Relaxed surfaces of AgBi2HgKBa3 (Pmm2)

Miller indices refer to the conventional cell with roughly a = 5.9 Å, b = 6.0 Å, c = 8.4 Å. A slab's termination, or an adsorbate's site, needn't be the most stable one. Unless it was free, the lattice is the bulk crystal's, which may come from another functional.

A (101) slab (3 Ag, 9 Ba, 6 Bi, 3 Hg and 3 K atoms), relaxed in r2SCAN+rVV10 with the first 8 atoms held:
24
Lattice="5.9203 0 0 0 10.2332 0 0 0 29.0222" pbc="T T F"
K 2.96 8.511 12.701
Ba 0 3.492 12.769
Bi 0 0.042 13.93
Bi 2.96 5.153 13.926
Ba 0 6.789 15.067
Ba 2.96 1.845 15.188
Ag 0 3.427 16.29
Hg 2.96 8.589 16.322
K 2.96 1.731 7.711
Ba 0 6.739 8.093
Bi 2.96 8.523 8.878
Bi 0 3.35 9.139
Ba 0 10.132 10.344
Ba 2.96 5.212 10.414
Hg 2.96 1.736 11.447
Ag 0 6.795 11.486
K 2.96 5.187 17.418
Ba 0 0.119 17.563
Bi 2.96 1.791 18.741
Bi 0 6.957 18.761
Ba 0 3.463 19.816
Ba 2.96 8.774 20.244
Hg 2.96 5.246 20.739
Ag 0 0.187 20.871

A (101) slab (6 Ag, 18 Ba, 12 Bi, 6 Hg and 6 K atoms), relaxed in r2SCAN+rVV10 with the first 20 atoms held:
48
Lattice="10.2332 0 0 0 11.8406 0 0 0 30.233" pbc="T T F"
Ag 3.427 0 12.701
Hg 8.589 2.96 12.732
Ag 3.427 5.92 12.701
Hg 8.589 8.88 12.732
K 5.164 2.96 13.911
K 5.164 8.88 13.911
Ba 0.146 0 13.98
Ba 0.146 5.92 13.98
Bi 6.928 0 15.141
Bi 1.806 2.96 15.137
Bi 6.928 5.92 15.141
Bi 1.806 8.88 15.137
Ba 3.443 0 16.278
Ba 3.443 5.92 16.278
Ba 8.732 2.96 16.398
Ba 8.732 8.88 16.398
Ag 0.081 0 17.501
Hg 5.242 2.96 17.532
Ag 0.081 5.92 17.501
Hg 5.242 8.88 17.532
Ag 6.724 0.045 8.089
Hg 1.618 8.925 8.251
K 8.404 9 8.737
K 8.516 2.85 8.784
Ba 3.573 11.819 9.099
Ba 3.345 5.955 9.259
Bi 5.116 3.041 10.223
Bi 5.132 8.81 10.274
Bi 10.181 5.947 10.366
Bi 0.112 11.808 10.393
Ba 6.804 0.008 11.422
Ba 6.777 5.916 11.543
Ba 1.827 2.958 11.599
Ba 1.832 8.88 11.673
K 1.809 2.943 18.609
Ba 7.03 0.01 18.707
Ba 7.022 5.915 18.729
K 1.8 8.893 18.687
Bi 3.521 5.899 19.928
Bi 3.738 0.019 20.081
Bi 8.633 2.898 20.075
Bi 8.604 8.954 20.073
Ba 0.283 0.004 20.862
Ba 0.069 5.929 20.955
Ba 5.257 8.707 21.224
Ba 5.273 3.141 21.291
Hg 1.807 3.005 21.978
Ag 7.048 5.946 22.078

A (011) slab (6 Ag, 18 Ba, 12 Bi, 6 Hg and 6 K atoms), relaxed in r2SCAN+rVV10 with the first 20 atoms held:
48
Lattice="10.2725 0 0 0 11.7036 0 0 0 30.3461" pbc="T T F"
Ag 6.937 0 12.738
Ag 6.937 5.852 12.738
Hg 1.756 2.926 12.77
Hg 1.756 8.778 12.77
Ba 5.255 2.926 13.924
Ba 5.255 8.778 13.924
Ba 10.219 0 14.046
Ba 10.219 5.852 14.046
Bi 3.449 0 15.198
Bi 8.591 2.926 15.194
Bi 3.449 5.852 15.198
Bi 8.591 8.778 15.194
K 6.913 0 16.378
Ba 1.678 2.926 16.447
K 6.913 5.852 16.378
Ba 1.678 8.778 16.447
Ag 0.076 0 17.576
Hg 5.168 2.926 17.608
Ag 0.076 5.852 17.576
Hg 5.168 8.778 17.608
Ag 3.486 0.008 8.053
Hg 8.631 8.823 8.23
Ba 1.909 2.756 9.135
Ba 1.889 8.946 9.095
Ba 6.651 11.686 9.237
Ba 6.866 5.878 9.332
Bi 0.115 5.857 10.198
Bi 5.188 2.99 10.296
Bi 5.163 8.719 10.312
Bi 10.219 11.697 10.316
K 3.503 0.001 11.602
Ba 8.549 2.943 11.623
K 3.469 5.85 11.61
Ba 8.549 8.764 11.69
Ba 8.679 2.898 18.741
Ba 3.375 0.016 18.793
Ba 8.678 8.806 18.772
Ba 3.326 5.837 18.862
Bi 6.886 5.846 19.97
Bi 1.811 8.825 20.041
Bi 1.771 2.881 20.096
Bi 6.718 0.001 20.167
K 0.114 5.904 21.441
Ba 5.079 8.596 21.396
K 0.017 11.664 21.366
Ba 5.092 3.108 21.452
Hg 8.598 2.954 22.215
Ag 3.407 5.86 22.272

A (010) slab (3 Ag, 9 Ba, 6 Bi, 3 Hg and 3 K atoms), relaxed in r2SCAN+rVV10 with the first 8 atoms held:
24
Lattice="5.8518 0 0 0 8.3949 0 0 0 30.6008" pbc="T T F"
Ag 0 0.138 13.82
Ba 2.926 2.098 13.82
Bi 0 4.265 13.82
Ba 2.926 6.475 13.82
Bi 2.926 0.075 16.78
Ba 0 2.067 16.78
Hg 2.926 4.281 16.78
K 0 6.416 16.78
Ba 2.926 2.135 7.727
Ag 0 0.083 8.01
Ba 2.926 6.372 7.982
Bi 0 4.241 8.053
Bi 2.926 0.122 10.764
Hg 2.926 4.214 10.801
Ba 0 2.09 10.893
K 0 6.437 10.931
Ba 2.926 2.099 19.673
Ag 0 0.133 19.773
Bi 0 4.325 19.81
Ba 2.926 6.514 19.787
Hg 2.926 4.196 22.501
Ba 0 1.992 22.593
Bi 2.926 0.154 22.688
K 0 6.437 22.908

A (100) slab (3 Ag, 9 Ba, 6 Bi, 3 Hg and 3 K atoms), relaxed in r2SCAN+rVV10 with the first 8 atoms held:
24
Lattice="5.9203 0 0 0 8.3949 0 0 0 30.4295" pbc="T T F"
K 2.96 1.979 13.752
Bi 0 4.13 13.752
Ba 2.96 6.328 13.752
Ag 0 8.257 13.752
Ba 0 1.92 16.678
Hg 2.96 4.114 16.678
Ba 0 6.297 16.678
Bi 2.96 8.32 16.678
K 2.96 2.013 7.618
Ba 2.96 6.236 7.78
Bi 0 4.227 8.082
Ag 0 8.165 8.087
Hg 2.96 4.136 10.653
Bi 2.96 8.319 10.727
Ba 0 1.942 10.802
Ba 0 6.314 10.903
K 2.96 1.962 19.576
Ba 2.96 6.353 19.615
Ag 0 8.194 19.646
Bi 0 4.156 19.677
Ba 0 1.849 22.348
Hg 2.96 4.073 22.393
Ba 0 6.32 22.566
Bi 2.96 8.295 22.656

A (112) slab (4 Ag, 12 Ba, 8 Bi, 4 Hg and 4 K atoms), relaxed in r2SCAN+rVV10 with the first 16 atoms held:
32
Lattice="8.3243 0 0 -0.0969 11.822 0 0 0 24.8145" pbc="T T F"
Bi 4.211 0.002 10.934
Ag 0 5.863 10.884
Bi 4.162 5.908 10.929
Ba 2.057 8.79 10.855
K 6.219 8.832 10.897
Hg -0.048 11.813 10.922
Ba 2.105 3.029 11.004
Ba 6.267 3.006 10.981
Ag 4.211 2.933 13.839
Ba 6.267 5.86 13.811
Ba 2.154 0.076 13.937
Bi 0.048 2.978 13.884
K 2.105 5.902 13.852
Bi 0 8.894 13.889
Hg 4.162 8.883 13.878
Ba 6.316 0.098 13.959
K 2.088 0.214 7.72
Ag 3.703 8.763 7.9
Bi 7.964 2.918 7.963
Hg 4.555 3.077 8
Ba 1.928 5.756 8.036
Bi 0.211 8.911 7.95
Ba 6.189 11.432 7.965
Ba 6.254 6.311 8.077
Ba 2.382 3.133 16.627
Hg 7.972 5.962 16.848
Bi 4.517 6.091 16.837
Ba 2.125 8.708 16.807
Ag 0.342 11.749 16.785
Bi 3.966 11.735 16.84
K 6.369 2.691 17.041
Ba 6.29 9.214 16.972

A (021) slab (4 Ag, 12 Ba, 8 Bi, 4 Hg and 4 K atoms), relaxed in r2SCAN+rVV10 with the first 12 atoms held:
32
Lattice="5.8518 0 0 0 17.803 0 0 0 26.9562" pbc="T T F"
K 0 1.087 12.037
Ba 2.926 10.044 12.017
Hg 2.926 16.876 12.747
Bi 0 7.96 12.752
Ba 2.926 5.916 13.473
Ba 0 14.788 13.483
Ag 0 4.068 14.125
Bi 2.926 12.909 14.146
Ba 2.926 2.127 14.809
K 0 10.972 14.829
Bi 0 0.043 15.544
Hg 2.926 8.959 15.539
Ba 0 12.865 8.083
Bi 2.926 11.057 8.604
Ag 0 2.005 8.696
K 0 9.007 9.088
Ba 2.926 0.372 9.18
Bi 0 15.958 9.934
Hg 2.926 7.033 10.146
Ba 0 4.738 10.649
Ba 2.926 13.928 10.739
Ag 0 11.982 11.329
Bi 2.926 3.045 11.425
Ba 0 6.811 16.111
Ba 2.926 15.908 16.361
Ag 0 13.865 16.852
Bi 2.926 5.009 17.08
Ba 2.926 11.83 17.548
K 0 3.01 17.759
Hg 2.926 1.15 18.165
Bi 0 9.678 18.302
Ba 2.926 7.836 19.068

A (201) slab (4 Ag, 12 Ba, 8 Bi, 4 Hg and 4 K atoms), relaxed in r2SCAN+rVV10 with the first 12 atoms held:
32
Lattice="5.9203 0 0 0 17.7804 0 0 0 26.862" pbc="T T F"
K 2.96 7.87 12.005
Ba 0 16.705 11.985
Hg 2.96 0.996 12.707
Bi 0 9.901 12.713
Ba 0 3.057 13.426
Ba 2.96 11.977 13.436
Bi 2.96 4.968 14.092
Ag 0 13.798 14.071
Ba 0 6.851 14.748
K 2.96 15.797 14.768
Bi 0 0.048 15.476
Hg 2.96 8.923 15.47
Ba 0 4.814 7.981
Bi 2.96 6.771 8.424
Ag 0 15.86 8.77
K 2.96 17.497 8.864
Ba 0 8.533 9.404
Bi 0 1.95 10.015
Hg 2.96 10.737 10.112
Ba 0 13.045 10.448
Ba 2.96 3.973 10.701
Ag 0 5.746 11.259
Bi 2.96 14.75 11.355
Ba 0 11.07 16.043
Ba 2.96 1.995 16.215
Ag 0 3.954 16.684
Bi 2.96 12.905 17.113
Ba 0 14.884 17.325
K 2.96 5.897 17.746
Hg 2.96 16.723 18.002
Bi 0 8.225 18.092
Ba 2.96 9.898 18.913

A (100) slab (6 Ag, 18 Ba, 12 Bi, 6 Hg and 6 K atoms), relaxed in r2SCAN+rVV10:
48
Lattice="5.9203 0 0 0 16.7898 0 0 0 33.3554" pbc="T T F"
K 2.96 1.99 7.667
Ba 2.96 6.444 7.788
Bi 0 4.187 8.162
Ag 0 8.08 8.153
Hg 2.96 4.138 10.57
Bi 2.96 16.723 10.621
Bi 2.96 8.277 10.822
Ba 0 10.162 10.799
Ba 0 14.798 10.761
Ba 0 2.05 11.003
Ba 0 6.233 10.977
Hg 2.96 12.456 10.979
Bi 0 12.54 13.53
K 2.96 2.006 13.701
Ba 2.96 14.783 13.682
Ag 0 16.672 13.713
Ba 2.96 6.294 13.752
Ag 0 8.218 13.789
K 2.96 10.344 13.756
Bi 0 4.131 14.005
Ba 0 14.688 16.549
Hg 2.96 4.129 16.64
Ba 0 10.327 16.553
Bi 2.96 16.716 16.635
Bi 2.96 8.321 16.721
Hg 2.96 12.524 16.715
Ba 0 1.932 16.803
Ba 0 6.293 16.806
Bi 0 12.526 19.35
K 2.96 1.949 19.6
Ag 0 8.277 19.642
Ba 2.96 14.689 19.603
Ag 0 16.613 19.567
Ba 2.96 6.388 19.673
K 2.96 10.401 19.654
Bi 0 4.145 19.826
Hg 2.96 4.061 22.377
Ba 0 10.445 22.353
Ba 0 14.628 22.379
Bi 2.96 16.672 22.533
Ba 0 1.767 22.556
Ba 0 6.403 22.594
Bi 2.96 8.328 22.735
Hg 2.96 12.533 22.785
Bi 0 12.582 25.193
Ag 0 16.475 25.202
Ba 2.96 14.839 25.567
K 2.96 10.385 25.689

A (010) slab (6 Ag, 18 Ba, 12 Bi, 6 Hg and 6 K atoms), relaxed in r2SCAN+rVV10:
48
Lattice="5.8518 0 0 0 16.7898 0 0 0 33.5609" pbc="T T F"
Ba 2.926 10.226 7.771
Ag 0 8.694 8.041
Bi 0 12.685 8.088
Ba 2.926 14.658 8.113
K 0 6.515 10.534
Bi 2.926 0.115 10.73
Hg 2.926 12.495 10.821
Ba 0 1.966 10.886
Bi 2.926 8.607 10.917
Hg 2.926 4.262 11.015
Ba 0 10.531 10.965
K 0 14.738 11.059
Bi 0 4.314 13.609
Ag 0 0.134 13.83
Ba 2.926 2.099 13.806
Ba 2.926 6.556 13.775
Ag 0 8.581 13.836
Ba 2.926 14.849 13.754
Ba 2.926 10.538 13.93
Bi 0 12.7 14.023
Bi 2.926 0.053 16.697
Ba 0 2.092 16.696
K 0 6.431 16.656
Hg 2.926 4.344 16.751
Hg 2.926 12.739 16.81
Bi 2.926 8.448 16.864
Ba 0 10.487 16.864
K 0 14.826 16.904
Bi 0 4.305 19.538
Ba 2.926 2.143 19.631
Ag 0 0.186 19.725
Ag 0 8.529 19.731
Ba 2.926 6.454 19.807
Ba 2.926 10.494 19.755
Ba 2.926 14.951 19.786
Bi 0 12.709 19.952
K 0 6.343 22.502
Hg 2.926 12.657 22.545
Bi 2.926 0.212 22.644
Ba 0 2.136 22.596
Hg 2.926 4.1 22.74
Ba 0 10.361 22.675
Bi 2.926 8.51 22.831
K 0 14.909 23.027
Ba 2.926 6.263 25.448
Ag 0 0.299 25.52
Bi 0 4.29 25.473
Ba 2.926 1.832 25.79
